Relaxed structures: Co7Ga

In Co7Ga, one Ga atom in 4 was replaced by Ge, Sn or Pb. All runs used one cell of 32 atoms, in which the atoms and the lattice relaxed.

Ge substituting for Ga in Co7Ga (Fm-3m), 1 in 4, spin-polarized, relaxed in r2SCAN:
{"group": "Pm-3m", "cell": {"a": 7.096}, "sites": [["Co", "1a", 0, 0, 0], ["Co", "3c", 0, 0.5, 0.5], ["Co", "12i", 0, 0.2501, 0.2501], ["Co", "12j", 0.2504, 0.2504, 0.5], ["Ga", "3d", 0, 0, 0.5], ["Ge", "1b", 0.5, 0.5, 0.5]]}

Ge substituting for Ga in Co7Ga (Fm-3m), 1 in 4, spin-polarized, relaxed in PBEsol:
{"group": "Pm-3m", "cell": {"a": 6.992}, "sites": [["Co", "1a", 0, 0, 0], ["Co", "3c", 0, 0.5, 0.5], ["Co", "12i", 0, 0.25, 0.25], ["Co", "12j", 0.2503, 0.2503, 0.5], ["Ga", "3d", 0, 0, 0.5], ["Ge", "1b", 0.5, 0.5, 0.5]]}

Ge substituting for Ga in Co7Ga (Fm-3m), 1 in 4, spin-polarized, relaxed in r2SCAN+rVV10:
{"group": "Pm-3m", "cell": {"a": 7.072}, "sites": [["Co", "1a", 0, 0, 0], ["Co", "3c", 0, 0.5, 0.5], ["Co", "12i", 0, 0.2502, 0.2502], ["Co", "12j", 0.2504, 0.2504, 0.5], ["Ga", "3d", 0, 0, 0.5], ["Ge", "1b", 0.5, 0.5, 0.5]]}

Sn substituting for Ga in Co7Ga (Fm-3m), 1 in 4, spin-polarized, relaxed in r2SCAN:
{"group": "Pm-3m", "cell": {"a": 7.144}, "sites": [["Co", "1a", 0, 0, 0], ["Co", "3c", 0, 0.5, 0.5], ["Co", "12i", 0, 0.2487, 0.2487], ["Co", "12j", 0.2437, 0.2437, 0.5], ["Ga", "3d", 0, 0, 0.5], ["Sn", "1b", 0.5, 0.5, 0.5]]}

Sn substituting for Ga in Co7Ga (Fm-3m), 1 in 4, spin-polarized, relaxed in PBEsol:
{"group": "Pm-3m", "cell": {"a": 7.035}, "sites": [["Co", "1a", 0, 0, 0], ["Co", "3c", 0, 0.5, 0.5], ["Co", "12i", 0, 0.2495, 0.2495], ["Co", "12j", 0.2434, 0.2434, 0.5], ["Ga", "3d", 0, 0, 0.5], ["Sn", "1b", 0.5, 0.5, 0.5]]}

Sn substituting for Ga in Co7Ga (Fm-3m), 1 in 4, spin-polarized, relaxed in r2SCAN+rVV10:
{"group": "Pm-3m", "cell": {"a": 7.117}, "sites": [["Co", "1a", 0, 0, 0], ["Co", "3c", 0, 0.5, 0.5], ["Co", "12i", 0, 0.2487, 0.2487], ["Co", "12j", 0.2438, 0.2438, 0.5], ["Ga", "3d", 0, 0, 0.5], ["Sn", "1b", 0.5, 0.5, 0.5]]}

Pb substituting for Ga in Co7Ga (Fm-3m), 1 in 4, spin-polarized, relaxed in r2SCAN:
{"group": "Pm-3m", "cell": {"a": 7.166}, "sites": [["Co", "1a", 0, 0, 0], ["Co", "3c", 0, 0.5, 0.5], ["Co", "12i", 0, 0.2481, 0.2481], ["Co", "12j", 0.2409, 0.2409, 0.5], ["Ga", "3d", 0, 0, 0.5], ["Pb", "1b", 0.5, 0.5, 0.5]]}

Pb substituting for Ga in Co7Ga (Fm-3m), 1 in 4, spin-polarized, relaxed in PBEsol:
{"group": "Pm-3m", "cell": {"a": 7.057}, "sites": [["Co", "1a", 0, 0, 0], ["Co", "3c", 0, 0.5, 0.5], ["Co", "12i", 0, 0.2493, 0.2493], ["Co", "12j", 0.2406, 0.2406, 0.5], ["Ga", "3d", 0, 0, 0.5], ["Pb", "1b", 0.5, 0.5, 0.5]]}

Pb substituting for Ga in Co7Ga (Fm-3m), 1 in 4, spin-polarized, relaxed in r2SCAN+rVV10:
{"group": "Pm-3m", "cell": {"a": 7.138}, "sites": [["Co", "1a", 0, 0, 0], ["Co", "3c", 0, 0.5, 0.5], ["Co", "12i", 0, 0.2481, 0.2481], ["Co", "12j", 0.2411, 0.2411, 0.5], ["Ga", "3d", 0, 0, 0.5], ["Pb", "1b", 0.5, 0.5, 0.5]]}
